Relaxed surfaces of Fe2Ge3O8 (C2/m)

Miller indices refer to the conventional cell with roughly a = 10.3 Å, b = 5.8 Å, c = 5.0 Å, beta = 103.9°. A slab's termination, or an adsorbate's site, needn't be the most stable one. Unless it was free, the lattice is the bulk crystal's, which may come from another functional.

A (100) slab with O added as an adsorbate (8 Fe, 12 Ge and 33 O atoms, net moment 2 μB), relaxed in r2SCAN+U with the first 16 atoms held:
53
Lattice="5.7289 0 0 0 9.8061 0 0 0 23.2553" pbc="T T F"
Fe 5.722 1.181 6.353
Fe 5.723 6.084 6.352
O 5.722 4.231 6.838
O 5.722 9.134 6.838
O 1.573 2.066 6.887
O 4.142 2.066 6.887
O 1.573 6.969 6.887
O 4.143 6.969 6.888
O 2.858 4.467 6.955
O 2.858 9.37 6.954
Ge 2.857 1.172 7.898
Ge 1.398 3.616 7.931
Ge 4.316 3.617 7.93
Ge 2.858 6.075 7.898
Ge 1.398 8.519 7.931
Ge 4.317 8.52 7.93
O 2.857 2.778 8.91
O 2.857 7.681 8.91
O 1.558 0.277 8.995
O 4.155 0.278 8.996
O 5.721 2.948 8.955
O 1.56 5.18 9
O 4.153 5.181 9.001
O 5.721 7.845 8.958
Fe 5.722 1.288 10.024
Fe 5.722 6.182 10.037
Fe 2.857 4.812 10.733
Fe 2.857 9.711 10.723
O 1.284 0.921 11.733
O 4.432 0.921 11.732
O 2.858 3.152 11.81
O 1.289 5.819 11.769
O 4.427 5.818 11.768
O 2.857 8.046 11.789
O 5.722 3.324 11.855
O 5.722 8.227 11.866
Ge 5.721 0.037 12.841
Ge 1.454 2.471 12.826
Ge 4.261 2.47 12.825
Ge 1.458 7.384 12.828
Ge 4.256 7.384 12.829
Ge 5.721 4.919 12.877
O 5.721 1.629 13.794
O 5.721 6.549 13.81
O 1.325 8.982 13.842
O 4.387 8.983 13.84
O 2.857 1.768 13.873
O 1.289 4.02 13.877
O 4.424 4.02 13.877
O 2.856 6.776 13.923
Fe 2.856 4.922 14.451
Fe 2.855 9.785 14.637
O 2.843 9.704 16.497

A (100) slab with O added as an adsorbate (8 Fe, 12 Ge and 33 O atoms), relaxed in r2SCAN+U with the first 16 atoms held:
53
Lattice="5.7289 0 0 0 9.8061 0 0 0 23.2553" pbc="T T F"
Fe 5.722 1.181 6.353
Fe 5.723 6.084 6.352
O 5.722 4.231 6.838
O 5.722 9.134 6.838
O 1.573 2.066 6.887
O 4.142 2.066 6.887
O 1.573 6.969 6.887
O 4.143 6.969 6.888
O 2.858 4.467 6.955
O 2.858 9.37 6.954
Ge 2.857 1.172 7.898
Ge 1.398 3.616 7.931
Ge 4.316 3.617 7.93
Ge 2.858 6.075 7.898
Ge 1.398 8.519 7.931
Ge 4.317 8.52 7.93
O 2.857 2.777 8.91
O 2.857 7.68 8.909
O 1.558 0.277 8.994
O 4.154 0.278 8.995
O 5.721 2.949 8.955
O 1.56 5.181 9.001
O 4.153 5.181 9.001
O 5.722 7.845 8.959
Fe 5.719 1.288 10.02
Fe 5.719 6.18 10.035
Fe 2.854 4.819 10.732
Fe 2.854 9.72 10.722
O 1.277 0.929 11.729
O 4.428 0.929 11.728
O 2.852 3.16 11.81
O 1.283 5.826 11.769
O 4.422 5.826 11.769
O 2.851 8.049 11.782
O 5.716 3.333 11.855
O 5.716 8.239 11.872
Ge 5.715 0.049 12.84
Ge 1.449 2.474 12.823
Ge 4.254 2.475 12.823
Ge 1.454 7.391 12.824
Ge 4.249 7.392 12.826
Ge 5.716 4.925 12.878
O 5.715 1.637 13.792
O 5.715 6.56 13.809
O 1.332 8.996 13.836
O 4.368 8.998 13.834
O 2.852 1.759 13.86
O 1.284 4.026 13.877
O 4.417 4.026 13.877
O 2.85 6.785 13.923
Fe 2.85 4.929 14.449
Fe 2.848 9.78 14.668
O 2.852 0.049 16.432

A (100) slab (8 Fe, 12 Ge and 32 O atoms), relaxed in r2SCAN+U with the first 16 atoms held:
52
Lattice="5.7289 0 0 0 9.8061 0 0 0 23.2553" pbc="T T F"
Fe 5.722 1.181 6.353
Fe 5.723 6.084 6.352
O 5.722 4.231 6.838
O 5.722 9.134 6.838
O 1.573 2.066 6.887
O 4.142 2.066 6.887
O 1.573 6.969 6.887
O 4.143 6.969 6.888
O 2.858 4.467 6.955
O 2.858 9.37 6.954
Ge 2.857 1.172 7.898
Ge 1.398 3.616 7.931
Ge 4.316 3.617 7.93
Ge 2.858 6.075 7.898
Ge 1.398 8.519 7.931
Ge 4.317 8.52 7.93
O 2.857 2.778 8.91
O 2.857 7.68 8.91
O 1.559 0.277 8.998
O 4.154 0.278 8.999
O 5.721 2.944 8.956
O 1.559 5.18 8.998
O 4.155 5.181 8.999
O 5.721 7.847 8.956
Fe 5.721 1.285 10.034
Fe 5.721 6.188 10.033
Fe 2.856 4.808 10.722
Fe 2.856 9.709 10.721
O 1.289 0.913 11.758
O 4.422 0.912 11.757
O 2.855 3.15 11.801
O 5.72 3.316 11.846
O 1.289 5.816 11.758
O 4.422 5.815 11.758
O 2.855 8.052 11.801
O 5.72 8.219 11.847
Ge 1.45 2.476 12.825
Ge 4.26 2.476 12.826
Ge 1.449 7.379 12.826
Ge 4.26 7.379 12.826
Ge 5.719 0.018 12.858
Ge 5.719 4.92 12.858
O 5.719 1.627 13.801
O 5.718 6.529 13.802
O 2.854 1.863 13.919
O 1.274 4.028 13.869
O 4.434 4.027 13.869
O 2.854 6.764 13.918
O 1.275 8.93 13.87
O 4.434 8.93 13.87
Fe 2.854 0.009 14.404
Fe 2.854 4.911 14.404
